Relaxed structures from a DFT study of the Σ3 (112)[1-10] symmetric tilt grain boundary in diamond-cubic Ge

They can include metastable forms and reference structures, such as a clean host or a free molecule. Learned potentials proposed many of the starting structures, and made any amorphous part.

One form of the boundary (Ge104), relaxed in r2SCAN:
104
Lattice="8.028 0 0 4.014 9.8323 0 0 0 30.9745" pbc="T T T"
Ge 8.028 5.703 0.015
Ge 4.014 3.218 0.125
Ge 4.014 5.671 0.126
Ge 6 9.814 1.135
Ge 10.056 9.814 1.135
Ge 1.972 2.45 1.237
Ge 6.056 2.45 1.237
Ge 4.014 8.92 2.25
Ge 8.028 8.969 2.192
Ge 8.028 6.522 2.324
Ge 4.014 6.488 2.489
Ge 1.96 3.288 3.577
Ge 6.068 3.288 3.577
Ge 6.098 5.756 3.652
Ge 9.958 5.756 3.652
Ge 4.014 0.054 4.41
Ge 4.014 9.683 4.525
Ge 4.014 2.477 4.632
Ge 8.028 2.315 4.68
Ge 6.102 9.096 5.694
Ge 9.954 9.096 5.694
Ge 6.74 6.707 5.906
Ge 9.316 6.707 5.906
Ge 8.028 2.242 7.119
Ge 4.014 2.401 7.095
Ge 2.054 0.937 7.516
Ge 5.974 0.937 7.516
Ge 6.126 5.703 8.112
Ge 9.93 5.703 8.112
Ge 4.014 4.427 8.521
Ge 8.028 4.193 8.557
Ge 6.746 7.41 9.813
Ge 9.31 7.41 9.813
Ge 6.095 9.805 9.753
Ge 9.962 9.805 9.753
Ge 8.028 0.742 10.842
Ge 4.014 0.958 10.898
Ge 8.028 3.243 10.852
Ge 4.014 3.438 10.868
Ge 1.964 4.122 12.064
Ge 6.064 4.122 12.064
Ge 6.108 6.582 12.057
Ge 9.948 6.582 12.057
Ge 4.014 7.39 13.114
Ge 8.028 0.014 13.163
Ge 4.014 0.077 13.193
Ge 8.028 7.438 13.316
Ge 1.988 0.842 14.328
Ge 6.04 0.842 14.328
Ge 1.981 3.303 14.395
Ge 6.047 3.303 14.395
Ge 4.014 4.129 15.502
Ge 4.014 6.58 15.471
Ge 8.028 4.162 15.613
Ge 8.028 6.614 15.612
Ge 1.986 0.018 16.622
Ge 6.042 0.018 16.622
Ge 5.986 7.382 16.724
Ge 10.07 7.382 16.724
Ge 4.014 0.864 17.68
Ge 8.028 0.912 17.737
Ge 4.014 3.31 17.811
Ge 8.028 3.344 17.976
Ge 2.084 4.076 19.139
Ge 5.944 4.076 19.139
Ge 5.974 6.545 19.065
Ge 10.082 6.545 19.065
Ge 8.028 9.778 19.897
Ge 8.028 0.149 20.012
Ge 8.028 7.355 20.119
Ge 4.014 7.517 20.167
Ge 2.088 0.736 21.181
Ge 5.94 0.736 21.181
Ge 2.726 3.126 21.394
Ge 5.302 3.126 21.394
Ge 8.028 7.431 22.582
Ge 4.014 7.591 22.606
Ge 6.068 8.895 23.004
Ge 9.988 8.895 23.004
Ge 2.112 4.129 23.599
Ge 5.916 4.129 23.599
Ge 8.028 5.406 24.008
Ge 4.014 5.639 24.044
Ge 2.081 0.027 25.24
Ge 5.948 0.027 25.24
Ge 2.732 2.423 25.301
Ge 5.296 2.423 25.301
Ge 4.014 6.589 26.339
Ge 4.014 9.091 26.329
Ge 8.028 6.395 26.355
Ge 8.028 8.874 26.385
Ge 2.094 3.251 27.544
Ge 5.934 3.251 27.544
Ge 5.978 5.711 27.551
Ge 10.078 5.711 27.551
Ge 8.028 2.442 28.602
Ge 4.014 9.818 28.65
Ge 8.028 9.756 28.68
Ge 4.014 2.394 28.804
Ge 6.002 8.99 29.816
Ge 10.054 8.99 29.816
Ge 5.995 6.53 29.883
Ge 10.061 6.53 29.883
Ge 8.028 3.252 30.958

One form of the boundary (Ge104), relaxed in r2SCAN:
104
Lattice="8.028 0 0 4.014 9.8323 0 0 0 30.9447" pbc="T T T"
Ge 4.014 4.868 0.008
Ge 4.014 7.331 0.124
Ge 1.992 4.073 1.135
Ge 6.036 4.073 1.135
Ge 1.967 1.613 1.204
Ge 6.061 1.613 1.204
Ge 4.014 0.773 2.286
Ge 8.028 8.153 2.261
Ge 8.028 0.767 2.446
Ge 4.014 8.148 2.421
Ge 6.037 4.898 3.427
Ge 10.019 4.898 3.427
Ge 6.055 7.366 3.525
Ge 10.001 7.366 3.525
Ge 4.014 4.032 4.481
Ge 8.028 4.02 4.541
Ge 4.014 1.587 4.603
Ge 8.028 1.588 4.802
Ge 2.085 0.84 5.949
Ge 5.943 0.84 5.949
Ge 6.066 8.203 5.866
Ge 9.99 8.203 5.866
Ge 4.014 4.942 6.699
Ge 8.028 4.788 6.812
Ge 4.014 7.361 6.9
Ge 8.028 7.258 6.987
Ge 2.072 4.178 7.983
Ge 5.956 4.178 7.983
Ge 2.717 1.791 8.21
Ge 5.311 1.791 8.21
Ge 4.014 7.2 9.35
Ge 8.028 7.273 9.435
Ge 6.028 5.855 9.803
Ge 10.028 5.855 9.803
Ge 2.015 0.786 10.398
Ge 6.013 0.786 10.398
Ge 4.014 9.2 10.694
Ge 8.028 9.25 10.952
Ge 6.077 4.888 12.036
Ge 9.979 4.888 12.036
Ge 1.296 2.491 12.072
Ge 6.732 2.491 12.072
Ge 4.014 8.218 13.047
Ge 4.014 5.696 13.116
Ge 8.028 5.833 13.191
Ge 8.028 8.292 13.241
Ge 1.923 1.667 14.325
Ge 6.105 1.667 14.325
Ge 5.961 9.038 14.345
Ge 10.095 9.038 14.345
Ge 4.014 2.496 15.375
Ge 4.014 4.956 15.436
Ge 8.028 4.965 15.481
Ge 8.028 2.501 15.596
Ge 6.006 5.759 16.607
Ge 10.05 5.759 16.607
Ge 5.981 8.219 16.676
Ge 10.075 8.219 16.676
Ge 4.014 1.679 17.733
Ge 8.028 9.06 17.758
Ge 8.028 1.684 17.894
Ge 4.014 9.065 17.918
Ge 2.023 4.934 18.899
Ge 6.005 4.934 18.899
Ge 2.041 2.466 18.997
Ge 5.987 2.466 18.997
Ge 4.014 5.813 20.013
Ge 8.028 5.801 19.953
Ge 8.028 8.246 20.076
Ge 4.014 8.244 20.274
Ge 2.052 1.629 21.339
Ge 5.976 1.629 21.339
Ge 6.099 8.992 21.422
Ge 9.957 8.992 21.422
Ge 8.028 4.89 22.172
Ge 4.014 5.045 22.285
Ge 8.028 2.471 22.372
Ge 4.014 2.574 22.459
Ge 6.086 5.654 23.455
Ge 9.97 5.654 23.455
Ge 6.731 8.042 23.682
Ge 9.325 8.042 23.682
Ge 8.028 2.632 24.822
Ge 4.014 2.559 24.907
Ge 2.014 3.978 25.275
Ge 6.014 3.978 25.275
Ge 6.029 9.046 25.87
Ge 10.027 9.046 25.87
Ge 8.028 0.632 26.166
Ge 4.014 0.582 26.425
Ge 2.063 4.945 27.508
Ge 5.965 4.945 27.508
Ge 5.31 7.341 27.545
Ge 10.746 7.341 27.545
Ge 8.028 1.614 28.519
Ge 8.028 4.136 28.588
Ge 4.014 1.541 28.713
Ge 4.014 3.999 28.663
Ge 1.947 0.794 29.817
Ge 6.081 0.794 29.817
Ge 5.937 8.165 29.797
Ge 10.119 8.165 29.797
Ge 8.028 7.337 30.848
Ge 8.028 4.876 30.908

The boundary's supercell (Ge208), relaxed in r2SCAN:
208
Lattice="12.042 9.8323 0 -4.014 9.8323 0 0 0 30.9745" pbc="T T T"
Ge 0 5.706 0.014
Ge 4.014 15.539 0.015
Ge 4.014 5.678 0.12
Ge -0.001 13.061 0.121
Ge 8.027 13.061 0.121
Ge 8.029 15.511 0.121
Ge -2.026 9.826 1.133
Ge 2.026 9.826 1.131
Ge 6.002 9.825 1.132
Ge 10.053 9.824 1.132
Ge 1.975 2.46 1.234
Ge 2.038 12.292 1.234
Ge 5.989 12.291 1.233
Ge 10.066 12.291 1.234
Ge 4.013 8.936 2.246
Ge 0 8.979 2.192
Ge 8.028 8.979 2.192
Ge 8.028 18.769 2.246
Ge 0 6.532 2.324
Ge 4.014 16.364 2.325
Ge 4.014 6.504 2.485
Ge 8.028 16.337 2.485
Ge 1.963 3.304 3.576
Ge -1.934 5.77 3.648
Ge 1.935 5.771 3.648
Ge 6.093 5.77 3.648
Ge 2.049 13.134 3.576
Ge 5.978 13.136 3.575
Ge 10.077 13.135 3.575
Ge 5.948 15.604 3.649
Ge 0 9.901 4.409
Ge 8.028 9.901 4.409
Ge 4.013 9.704 4.519
Ge 8.028 19.537 4.519
Ge -0.001 12.324 4.63
Ge 8.027 12.324 4.629
Ge -0.001 2.336 4.674
Ge 4.014 12.168 4.673
Ge -1.93 9.113 5.687
Ge 1.93 9.115 5.689
Ge 6.097 9.113 5.687
Ge 9.958 9.112 5.688
Ge -1.292 6.724 5.903
Ge 1.292 6.726 5.903
Ge 6.735 6.724 5.903
Ge 5.305 16.556 5.905
Ge -0.001 2.258 7.115
Ge 4.014 12.09 7.114
Ge -0.001 12.243 7.093
Ge 8.027 12.243 7.092
Ge -1.965 10.784 7.511
Ge 1.963 10.786 7.512
Ge 6.063 10.784 7.512
Ge 9.991 10.785 7.51
Ge -1.907 5.718 8.111
Ge 1.906 5.718 8.109
Ge 6.121 5.718 8.111
Ge 5.92 15.55 8.112
Ge 4.013 4.439 8.519
Ge 8.028 14.27 8.519
Ge 0 4.21 8.557
Ge 4.013 14.042 8.557
Ge -1.938 9.817 9.749
Ge 1.937 9.816 9.749
Ge 6.089 9.817 9.75
Ge 9.965 9.818 9.748
Ge -1.287 7.421 9.817
Ge 1.285 7.42 9.815
Ge 6.742 7.421 9.816
Ge 5.3 17.254 9.816
Ge -0.001 0.754 10.841
Ge 4.013 10.584 10.842
Ge 0.001 3.256 10.854
Ge 4.014 3.444 10.865
Ge 0 10.797 10.892
Ge 8.028 10.797 10.892
Ge 4.013 13.087 10.853
Ge 8.028 13.275 10.865
Ge 1.969 4.127 12.064
Ge -1.926 6.585 12.058
Ge 1.925 6.586 12.057
Ge 6.103 6.585 12.057
Ge 2.046 13.959 12.063
Ge 5.982 13.959 12.062
Ge 10.074 13.959 12.064
Ge 5.939 16.417 12.057
Ge 4.014 7.396 13.115
Ge 8.027 17.229 13.116
Ge 0 0.019 13.161
Ge 0 9.907 13.188
Ge 4.015 9.851 13.162
Ge 8.029 9.907 13.187
Ge 0 7.436 13.313
Ge 8.028 7.436 13.313
Ge -2.024 10.674 14.325
Ge 2.024 10.673 14.326
Ge 6.005 10.674 14.326
Ge 10.052 10.672 14.327
Ge 1.984 3.3 14.396
Ge 2.029 13.131 14.395
Ge 5.998 13.133 14.395
Ge 10.058 13.131 14.395
Ge 4.014 4.126 15.502
Ge 4.015 6.574 15.472
Ge 8.028 13.959 15.501
Ge 8.029 16.407 15.472
Ge -0.001 4.154 15.608
Ge 0.001 6.604 15.608
Ge 8.029 6.604 15.608
Ge 4.014 13.986 15.607
Ge -2.025 9.84 16.619
Ge 2.026 9.839 16.62
Ge 6.003 9.839 16.618
Ge 10.054 9.839 16.621
Ge -2.038 7.374 16.721
Ge 2.039 7.373 16.721
Ge 5.99 7.372 16.721
Ge 6.053 17.205 16.722
Ge 0 0.896 17.734
Ge 0 10.686 17.679
Ge 4.015 10.728 17.733
Ge 8.028 10.686 17.679
Ge 4.014 3.3 17.813
Ge 8.028 13.133 17.811
Ge 0 3.328 17.972
Ge 4.014 13.161 17.972
Ge 2.08 4.061 19.136
Ge -2.049 6.53 19.062
Ge 2.05 6.529 19.062
Ge 5.979 6.53 19.063
Ge 1.935 13.895 19.135
Ge 6.093 13.893 19.135
Ge 9.962 13.894 19.135
Ge 6.065 16.361 19.063
Ge 0 9.763 19.896
Ge 8.028 9.763 19.896
Ge 0 0.128 20.006
Ge 4.015 9.96 20.006
Ge 0.001 7.341 20.116
Ge 8.029 7.341 20.117
Ge 4.014 7.497 20.161
Ge 8.029 17.328 20.162
Ge 6.098 10.55 21.176
Ge -1.93 10.552 21.175
Ge 1.931 10.552 21.174
Ge 9.958 10.552 21.175
Ge 2.723 3.108 21.392
Ge 1.293 12.94 21.39
Ge 6.736 12.939 21.39
Ge 9.32 12.94 21.39
Ge 0.001 7.422 22.579
Ge 8.029 7.422 22.58
Ge 4.014 7.574 22.601
Ge 8.029 17.406 22.602
Ge -1.962 8.88 22.998
Ge 1.965 8.88 22.999
Ge 6.065 8.878 23
Ge 9.993 8.88 22.998
Ge 2.108 4.115 23.599
Ge 1.907 13.946 23.598
Ge 6.122 13.947 23.597
Ge 9.935 13.947 23.598
Ge 0 5.394 24.007
Ge 4.015 5.623 24.044
Ge 4.015 15.226 24.007
Ge 8.028 15.454 24.045
Ge -1.937 9.847 25.235
Ge 1.939 9.847 25.237
Ge 6.091 9.848 25.236
Ge 9.966 9.847 25.236
Ge 2.728 2.411 25.303
Ge 1.286 12.244 25.303
Ge 6.744 12.244 25.302
Ge 9.315 12.244 25.304
Ge 4.015 6.578 26.34
Ge 4.015 9.08 26.329
Ge 8.027 16.408 26.341
Ge 8.029 18.911 26.328
Ge 0 6.389 26.352
Ge 0 8.868 26.379
Ge 8.028 8.867 26.379
Ge 4.014 16.221 26.352
Ge 2.09 3.247 27.545
Ge 2.046 5.706 27.549
Ge 1.925 13.08 27.544
Ge 6.103 13.079 27.544
Ge 9.954 13.079 27.546
Ge -2.046 5.706 27.551
Ge 5.982 5.706 27.551
Ge 6.059 15.537 27.551
Ge 0.001 2.436 28.603
Ge 4.013 9.814 28.649
Ge 4.014 12.269 28.602
Ge 8.028 19.646 28.648
Ge -0.001 9.758 28.674
Ge 8.028 9.757 28.675
Ge 0 12.229 28.8
Ge 8.028 12.229 28.8
Ge -2.024 8.992 29.814
Ge 2.023 8.99 29.813
Ge 6.004 8.992 29.813
Ge 10.052 8.991 29.812
Ge -2.03 6.534 29.883
Ge 2.03 6.532 29.882
Ge 5.999 6.533 29.882
Ge 6.044 16.365 29.883
Ge -0.001 3.258 30.96
Ge 4.014 13.091 30.959

The cleaved cell (Ge104), relaxed in r2SCAN:
104
Lattice="8.028 0 0 4.014 9.8323 0 0 0 43.9745" pbc="T T F"
Ge 2.069 0.885 7.142
Ge 5.943 0.934 7.152
Ge 8.035 2.123 7.596
Ge 3.984 2.351 7.672
Ge 6.094 6.05 7.67
Ge 7.859 4.4 8.36
Ge 4.188 4.637 8.513
Ge 9.962 5.599 8.569
Ge 2.083 0.029 9.541
Ge 5.974 0.091 9.535
Ge 6.676 7.449 9.67
Ge 9.231 7.56 9.754
Ge 8.051 0.789 10.685
Ge 4.012 0.973 10.746
Ge 8.013 3.315 10.696
Ge 4.017 3.455 10.798
Ge 6.095 6.631 11.929
Ge 1.95 4.146 11.955
Ge 6.069 4.17 11.969
Ge 9.96 6.61 11.966
Ge 4.019 0.093 13.049
Ge 8.027 0.058 13.019
Ge 4.022 7.428 13.009
Ge 8.014 7.454 13.204
Ge 1.993 0.861 14.198
Ge 6.039 0.863 14.203
Ge 1.977 3.32 14.286
Ge 6.052 3.324 14.285
Ge 4.014 4.157 15.379
Ge 4.014 6.609 15.358
Ge 8.029 4.175 15.51
Ge 8.034 6.627 15.498
Ge 1.991 0.033 16.497
Ge 6.042 0.035 16.5
Ge 5.991 7.398 16.608
Ge 10.071 7.399 16.614
Ge 4.016 0.882 17.56
Ge 8.031 0.928 17.613
Ge 4.015 3.331 17.689
Ge 8.03 3.359 17.867
Ge 5.978 6.556 18.945
Ge 10.083 6.555 18.948
Ge 2.088 4.089 19.025
Ge 5.944 4.09 19.024
Ge 8.029 9.785 19.776
Ge 8.031 0.159 19.889
Ge 8.03 7.362 20
Ge 4.017 7.528 20.043
Ge 2.09 0.742 21.06
Ge 5.942 0.742 21.059
Ge 2.731 3.129 21.268
Ge 5.302 3.13 21.268
Ge 8.03 7.44 22.46
Ge 4.017 7.6 22.478
Ge 6.068 8.902 22.888
Ge 9.994 8.901 22.887
Ge 2.114 4.136 23.468
Ge 5.919 4.135 23.468
Ge 8.031 5.408 23.87
Ge 4.017 5.645 23.91
Ge 2.081 0.035 25.129
Ge 5.954 0.034 25.128
Ge 2.736 2.428 25.169
Ge 5.298 2.428 25.169
Ge 8.031 6.399 26.209
Ge 4.017 6.595 26.196
Ge 4.017 9.097 26.23
Ge 8.031 8.88 26.272
Ge 2.099 3.261 27.408
Ge 5.935 3.261 27.408
Ge 5.981 5.717 27.397
Ge 10.081 5.718 27.397
Ge 8.031 2.457 28.466
Ge 0.004 0 28.565
Ge 8.032 9.768 28.576
Ge 4.017 2.409 28.681
Ge 6 6.532 29.715
Ge 10.063 6.532 29.715
Ge 6.013 8.989 29.724
Ge 10.05 8.989 29.725
Ge 8.032 3.271 30.819
Ge 8.032 5.736 30.828
Ge 4.018 5.696 30.925
Ge 4.017 3.234 30.98
Ge 6.007 9.816 32.036
Ge 10.057 9.816 32.036
Ge 1.974 2.444 32.073
Ge 6.061 2.443 32.072
Ge 8.031 6.511 33.144
Ge 4.018 8.96 33.195
Ge 8.032 8.998 33.163
Ge 4.018 6.5 33.268
Ge 1.813 3.255 34.44
Ge 6.223 3.254 34.44
Ge 6.075 5.763 34.429
Ge 9.988 5.764 34.43
Ge 4.017 2.397 34.999
Ge 4.016 9.814 35.529
Ge 4.017 0.034 35.555
Ge 8.032 2.492 36.05
Ge 6.059 8.534 36.134
Ge 10.002 8.534 36.134
Ge 6.709 6.322 36.831
Ge 9.356 6.32 36.832

The cleaved cell (Ge104), relaxed in r2SCAN:
104
Lattice="8.028 0 0 4.014 9.8323 0 0 0 43.9745" pbc="T T F"
Ge 7.161 1.592 6.902
Ge 2.345 1.652 7.097
Ge 4.76 1.773 7.124
Ge 5.813 5.716 7.327
Ge 7.501 3.945 7.941
Ge 9.681 5.037 8.13
Ge 3.966 4.067 8.227
Ge 2.162 0.102 9.125
Ge 6 0.13 9.076
Ge 6.651 7.388 9.161
Ge 9.251 7.378 9.19
Ge 8.105 0.794 10.291
Ge 8.072 3.301 10.379
Ge 4.06 0.898 10.469
Ge 4.054 3.358 10.592
Ge 6.116 6.674 11.502
Ge 9.982 6.654 11.511
Ge 2.001 4.181 11.644
Ge 6.12 4.203 11.623
Ge 0.036 0.06 12.635
Ge 4.037 7.439 12.613
Ge 4.074 0.047 12.748
Ge 8.049 7.433 12.816
Ge 2.027 0.875 13.82
Ge 6.094 0.881 13.841
Ge 6.093 3.342 13.935
Ge 1.988 3.335 13.955
Ge 4.043 4.163 15.021
Ge 4.041 6.612 14.969
Ge 8.063 6.613 15.116
Ge 8.052 4.17 15.192
Ge 2.02 0.041 16.12
Ge 6.085 0.045 16.132
Ge 6.021 7.405 16.219
Ge 10.099 7.408 16.225
Ge 4.05 0.888 17.182
Ge 8.068 0.93 17.255
Ge 4.048 3.334 17.329
Ge 8.058 3.355 17.534
Ge 6.007 6.56 18.562
Ge 10.115 6.559 18.564
Ge 2.121 4.094 18.668
Ge 5.972 4.094 18.673
Ge 8.061 9.789 19.398
Ge 8.064 0.157 19.525
Ge 8.061 7.366 19.617
Ge 4.048 7.529 19.668
Ge 2.124 0.743 20.688
Ge 5.972 0.744 20.685
Ge 2.761 3.131 20.91
Ge 5.33 3.13 20.912
Ge 8.061 7.433 22.079
Ge 4.048 7.599 22.106
Ge 6.105 8.898 22.509
Ge 10.019 8.899 22.509
Ge 2.141 4.134 23.109
Ge 5.951 4.134 23.112
Ge 8.06 5.412 23.505
Ge 4.045 5.642 23.536
Ge 2.12 0.034 24.747
Ge 5.973 0.034 24.75
Ge 2.765 2.43 24.813
Ge 5.326 2.43 24.816
Ge 8.055 6.405 25.848
Ge 4.042 6.59 25.82
Ge 4.049 9.088 25.814
Ge 8.058 8.887 25.914
Ge 6.004 5.72 27.033
Ge 10.107 5.719 27.028
Ge 2.123 3.263 27.051
Ge 5.959 3.263 27.06
Ge 8.058 2.443 28.099
Ge 4.047 9.826 28.13
Ge 8.057 9.787 28.224
Ge 4.037 2.43 28.343
Ge 10.091 6.541 29.347
Ge 6.015 8.998 29.333
Ge 10.106 8.999 29.321
Ge 6.013 6.539 29.354
Ge 8.054 5.671 30.398
Ge 8.059 3.227 30.46
Ge 4.033 5.726 30.592
Ge 4.03 3.262 30.65
Ge 1.962 0.022 31.642
Ge 6.136 0.021 31.624
Ge 6.077 2.483 31.75
Ge 1.999 2.487 31.785
Ge 8.074 8.847 32.415
Ge 8.059 6.422 32.716
Ge 3.996 6.567 32.945
Ge 4.044 9.026 32.939
Ge 6.048 5.7 34.008
Ge 6.162 3.216 34.135
Ge 9.987 5.765 34.107
Ge 1.834 3.286 34.155
Ge 7.993 9.815 34.624
Ge 3.981 2.404 34.993
Ge 8.001 0.215 35.231
Ge 8.012 2.666 35.717
Ge 7.098 7.041 35.802
Ge 9.885 8.996 36.067
Ge 6.155 9.223 36.275
Ge 9.448 6.554 36.475
Ge 4.158 0.834 37.073
